Relaxed crystal structures

CdTe (F-43m), relaxed in r2SCAN+rVV10:
{"group": "F-43m", "cell": {"a": 6.52}, "sites": [["Cd", "4a", 0, 0, 0], ["Te", "4c", 0.25, 0.25, 0.25]]}

AgCd2AlTe4 (I-42m), relaxed in r2SCAN+rVV10:
{"group": "I-42m", "cell": {"a": 6.43, "c": 12.526}, "sites": [["Ag", "2a", 0, 0, 0], ["Cd", "4d", 0, 0.5, 0.25], ["Al", "2b", 0, 0, 0.5], ["Te", "8i", 0.2391, 0.2391, 0.3825]]}

MgCd2ZnTe4 (I-4), relaxed in r2SCAN+rVV10:
{"group": "I-4", "cell": {"a": 6.387, "c": 12.766}, "sites": [["Mg", "2a", 0, 0, 0], ["Cd", "2b", 0, 0, 0.5], ["Cd", "2c", 0, 0.5, 0.25], ["Zn", "2d", 0, 0.5, 0.75], ["Te", "8g", 0.2345, 0.2593, 0.8711]]}

CdInSbTe (R3m), relaxed in r2SCAN+rVV10:
{"group": "R3m", "cell": {"a": 4.605, "c": 22.666}, "sites": [["Cd", "3a", 0, 0, 0], ["In", "3a", 0, 0, 0.4961], ["Sb", "3a", 0, 0, 0.123], ["Te", "3a", 0, 0, 0.6217]]}

CdInSbTe (Pmm2), relaxed in r2SCAN+rVV10:
{"group": "Pmm2", "cell": {"a": 4.672, "b": 4.606, "c": 6.477}, "sites": [["Cd", "1a", 0, 0, 0], ["In", "1d", 0.5, 0.5, 0.5308], ["Te", "1b", 0, 0.5, 0.2667], ["Sb", "1c", 0.5, 0, 0.772]]}
